Relaxed point defects in Sc3GaN (Pm-3m)

Each is one defect in a periodic cell, named by the atoms that it adds and removes. Nearby atoms may have rearranged, and its site needn't be the most stable one. Unless it was free, the lattice is the bulk crystal's, which may come from another functional.

One interstitial N atom (Ga16N17Sc48), relaxed in r2SCAN with the lattice free:
81
Lattice="-8.7458 -8.7476 0 -8.7458 0 -8.7476 -17.4915 -17.4953 -17.4953" pbc="T T T"
Sc -30.613 -24.039 -24.043
Sc -28.439 -21.868 -24.05
Sc -26.252 -19.718 -24.018
Sc -28.439 -24.046 -21.871
Ga -26.244 -21.866 -21.87
Sc -24.052 -19.679 -21.867
Ga -21.866 -17.492 -21.859
Sc -26.252 -24.015 -19.721
Sc -24.052 -21.863 -19.683
Sc -26.244 -19.683 -19.687
N -24.056 -19.679 -19.682
Sc -21.868 -19.674 -19.678
Sc -24.06 -17.492 -19.669
Sc -21.868 -15.311 -19.678
N -19.684 -15.301 -19.687
Sc -19.693 -13.117 -19.69
Ga -21.866 -21.856 -17.496
Sc -24.06 -19.666 -17.496
Ga -21.866 -17.492 -17.496
Ga -17.635 -17.492 -17.496
Sc -24.06 -15.319 -17.496
Sc -19.662 -15.306 -17.496
Ga -21.866 -13.129 -17.496
Ga -17.5 -13.107 -17.496
Sc -21.868 -19.674 -15.314
N -19.684 -19.684 -15.305
Sc -24.06 -17.492 -15.323
Sc -19.662 -17.492 -15.309
Sc -21.868 -15.311 -15.314
N -19.684 -15.301 -15.305
Sc -17.506 -15.267 -15.27
N -15.314 -15.295 -15.299
Sc -19.693 -13.117 -15.302
Sc -15.306 -13.116 -15.309
Sc -17.498 -10.936 -15.305
N -15.31 -10.931 -15.31
Sc -19.693 -19.686 -13.12
Ga -21.866 -17.492 -13.133
Ga -17.5 -17.492 -13.111
Sc -19.693 -15.298 -13.12
Sc -15.306 -15.306 -13.119
Ga -17.498 -13.119 -13.122
Ga -13.125 -13.119 -13.122
Sc -15.306 -10.932 -13.125
Sc -17.506 -10.97 -10.974
Sc -17.498 -15.301 -10.939
N -15.31 -15.306 -10.934
Sc -15.306 -13.122 -10.935
N -15.314 -10.942 -10.945
Sc -13.122 -10.946 -10.949
N -10.938 -10.933 -10.937
Sc -15.326 -8.745 -10.869
Sc -10.943 -8.745 -10.929
N -10.938 -6.556 -10.937
Sc -13.122 -6.544 -10.949
Sc -10.947 -4.373 -10.942
Ga -17.491 -17.492 -8.748
Sc -15.326 -10.865 -8.748
Sc -10.943 -10.925 -8.748
N -15.414 -8.745 -8.748
Ga -12.964 -8.745 -8.748
Sc -15.326 -6.624 -8.748
Sc -10.943 -6.564 -8.748
Ga -8.754 -4.383 -8.748
Sc -10.916 -2.184 -8.748
N -10.938 -10.933 -6.56
Sc -15.326 -8.745 -6.628
Sc -10.943 -8.745 -6.568
N -10.938 -6.556 -6.56
Sc -8.753 -6.554 -6.557
N -6.565 -6.559 -6.562
Sc -6.561 -4.374 -6.561
N -6.569 -2.194 -6.551
Sc -13.122 -10.946 -6.547
Sc -10.947 -10.939 -4.376
Ga -8.754 -8.745 -4.386
Sc -6.561 -6.558 -4.377
Ga -4.379 -4.371 -4.374
Sc -10.916 -8.745 -2.187
N -6.569 -6.548 -2.198
N -2.193 -2.188 -2.192
